Relaxed structures: Al0.1875Ga0.8125N/Al0.5Ga0.5N on Al0.1875Ga0.8125N(10−10)

Each layer is strained to the substrate's lattice, and an alloy is one quasirandom cell.

Bulk Al0.5Ga0.5N, strained in its (10-10) plane (8 Al, 8 Ga and 16 N atoms), relaxed in r2SCAN+rVV10:
32
Lattice="10.284 0 0 0 6.334 0 0 -3.167 5.4065" pbc="T T T"
N 0.713 1.585 0.907
Al 3.823 1.587 0.903
N 5.737 1.622 0.928
Ga 9.02 1.59 0.904
N 0.695 4.749 0.949
Ga 3.846 4.745 0.911
N 5.808 4.714 0.93
Ga 9.004 4.742 0.91
Al 1.301 0.003 1.799
N 3.206 0.033 1.812
Ga 6.405 0.01 1.802
N 8.36 0.005 1.794
N 3.191 3.132 1.819
Al 1.29 3.164 1.807
Al 6.409 3.159 1.807
N 8.323 3.16 1.835
N 0.7 -0.037 3.592
Al 3.824 -0.006 3.605
N 5.725 -0.002 3.614
Ga 9.02 -0.005 3.608
N 0.631 3.206 3.588
Al 3.839 3.173 3.601
N 5.742 3.17 3.572
Al 9.003 3.171 3.598
Al 1.298 -1.591 4.501
N 3.216 -1.589 4.497
Ga 6.405 -1.586 4.505
N 8.373 -1.618 4.481
Ga 1.292 1.592 4.497
N 3.255 1.588 4.46
Ga 6.415 1.587 4.494
N 8.389 1.617 4.475

A superlattice of the two layers (22 Al, 42 Ga and 64 N atoms), relaxed in r2SCAN:
128
Lattice="10.284 0 0 0 6.334 0 0 0 21.7779" pbc="T T T"
N 0.722 1.585 0.911
Ga 3.822 1.586 0.905
N 5.776 1.58 0.917
Ga 9.033 1.58 0.91
Ga 3.837 4.746 0.919
N 5.789 4.753 0.923
Ga 9.019 4.753 0.917
N 0.698 4.748 0.964
Al 1.283 0.004 1.822
Ga 6.429 0.003 1.829
N 8.379 0.003 1.827
Al 1.294 3.162 1.824
Ga 6.418 3.163 1.831
N 8.37 3.162 1.817
N 3.17 6.333 1.821
N 3.19 3.166 1.87
N 0.679 0.003 3.613
Ga 3.848 0 3.645
N 0.672 3.164 3.608
Al 3.845 3.166 3.648
Ga 9.011 3.166 3.648
N 5.796 0 3.655
Ga 9.01 0.001 3.656
N 5.741 3.167 3.652
N 3.247 1.618 4.547
N 3.247 4.716 4.548
Ga 1.297 1.586 4.565
Ga 6.418 1.589 4.568
N 8.373 1.586 4.569
Ga 1.296 4.747 4.561
Ga 6.418 4.744 4.568
N 8.374 4.747 4.568
N 0.701 1.581 6.432
Ga 3.837 1.583 6.402
N 5.786 1.583 6.399
Ga 9.023 1.582 6.396
N 0.703 4.753 6.432
Ga 3.836 4.752 6.406
N 5.785 4.752 6.4
Ga 9.024 4.753 6.397
Al 1.294 0.002 7.308
Ga 6.419 0.001 7.318
N 8.368 0 7.308
Al 1.283 3.166 7.304
N 3.17 3.164 7.314
Ga 6.429 3.167 7.305
N 8.377 3.167 7.301
N 3.19 0.004 7.356
N 0.672 0.005 9.093
Al 3.84 0.006 9.137
N 5.737 0.002 9.141
Ga 9.008 0.003 9.135
N 0.678 3.163 9.096
Ga 3.844 3.161 9.139
N 5.792 3.167 9.129
Ga 9.007 3.164 9.13
N 8.371 4.75 10.044
Ga 1.291 4.753 10.039
N 3.242 4.787 10.026
Ga 6.415 4.753 10.045
N 3.262 1.546 10.078
Ga 1.302 1.581 10.052
Ga 6.402 1.583 10.059
N 8.361 1.585 10.05
N 0.685 1.586 11.914
Al 3.831 1.586 11.883
N 5.739 1.625 11.893
Ga 9.002 1.595 11.877
N 0.691 4.75 11.903
Ga 3.838 4.75 11.876
N 5.798 4.711 11.887
Ga 9 4.74 11.875
N 3.199 0.035 12.783
Ga 6.397 0.005 12.762
N 8.351 0.002 12.758
N 3.185 3.133 12.782
Al 1.283 3.17 12.777
Al 6.403 3.163 12.773
N 8.314 3.166 12.809
Al 1.294 6.333 12.768
N 5.732 3.171 14.536
N 0.625 3.21 14.558
Al 3.829 3.174 14.565
Al 8.997 3.173 14.567
N 0.692 6.294 14.561
Al 3.816 6.328 14.573
N 5.718 6.332 14.577
Ga 9.011 6.329 14.573
N 3.247 1.589 15.425
N 8.383 1.618 15.443
Ga 1.285 1.592 15.463
Ga 6.408 1.587 15.456
Al 1.291 4.744 15.472
N 3.209 4.745 15.462
Ga 6.397 4.748 15.468
N 8.366 4.717 15.45
N 5.802 1.547 17.3
N 0.689 1.582 17.324
Ga 3.839 1.579 17.283
Ga 8.998 1.577 17.286
N 0.706 4.751 17.283
Al 3.817 4.754 17.271
N 5.73 4.788 17.298
Ga 9.012 4.756 17.28
Al 1.294 3.171 18.175
N 3.2 3.204 18.18
Ga 6.397 3.176 18.174
N 8.353 3.172 18.173
Al 1.284 6.33 18.181
N 3.185 6.296 18.185
Al 6.402 6.325 18.175
N 8.317 6.327 18.209
N 5.736 0.001 19.936
N 0.625 0.035 19.963
Al 3.834 0 19.965
Al 8.999 0.002 19.97
N 0.692 3.132 19.968
Al 3.821 3.165 19.97
N 5.723 3.164 19.992
Ga 9.014 3.165 19.988
N 3.194 1.579 20.82
N 3.251 4.753 20.834
N 8.378 1.545 20.857
Al 1.287 1.575 20.871
Ga 6.412 1.575 20.867
Ga 1.29 4.758 20.877
Ga 6.411 4.758 20.867
N 8.385 4.788 20.857
